Computed properties of Sr4Mg2SbAs3 (Cm)

This crystal was derived from Sr2MgSb2 (Cmc21; itself a constructed crystal) by replacing 75% of the Sb by As in an ordered pattern.

How was it computed?
We optimised the atoms and lattice with plane-wave r2SCAN in our DFT code, keeping the symmetry. We then ran the hybrid HSE06 (VASP) on the result. For comparison we relaxed it with PBEsol (our DFT code).

Computing times, on virtual CPUs of a shared AMD EPYC server
Method | k-points | One run
r2SCAN (our DFT code) | 6×3×6 | 2.1 min on 1 CPU
PBEsol (our DFT code) | 6×3×6 | 77 s on 1 CPU
r2SCAN+rVV10 (VASP) | 6×3×6 | not given
HSE06 (VASP) | 3×2×3 | not given
One run is the wall time to compute the 10-atom cell from scratch, at fixed geometry with those k-points, plus any analysis of its bands, orbitals and charges, which differs between methods.

Spin-orbit coupling is left out of the properties listed below, though the crystal holds Sb.

Where are the atoms?
The crystal is monoclinic (Cm). Its primitive cell in JSON:
{"lattice_angstrom": [[0.0, 0.0, 4.5058], [-7.9161, -0.0428, 0.0], [-0.0479, -8.4821, 2.2529]], "species": ["Mg", "Mg", "Sr", "Sr", "Sr", "Sr", "As", "As", "As", "Sb"], "fractional": [[0.4048, 0.6571, 0.1903], [0.5965, 0.1418, 0.807], [0.0418, 0.5038, 0.9164], [0.9649, 0.9899, 0.0702], [0.2071, 0.8464, 0.5859], [0.79, 0.3454, 0.4199], [0.169, 0.229, 0.662], [0.8285, 0.7333, 0.343], [0.5616, 0.7964, 0.8769], [0.4358, 0.2925, 0.1283]]}

What is known of its stability?
At 0 K, r2SCAN finds no imaginary vibration at the zone centre. Its r2SCAN energy of mixing from Sr2MgSb2 and Sr2MgAs2 in the Cmc21 structure is +4 meV/atom.

What does the calculation predict?
Property | r2SCAN | HSE06 | PBEsol
Band gap (eV) | 1.34 | 1.53 | 0.90
Formation energy (eV/atom) | −1.241 | n/a | −1.040
Volume per atom (Å³) | 30.25 | n/a | 29.35
Mean static permittivity | 14.2 | n/a | n/a

In r2SCAN the gap is nearly direct; the valence edge is mainly Sb p and As p; the conduction edge is mainly Sr d.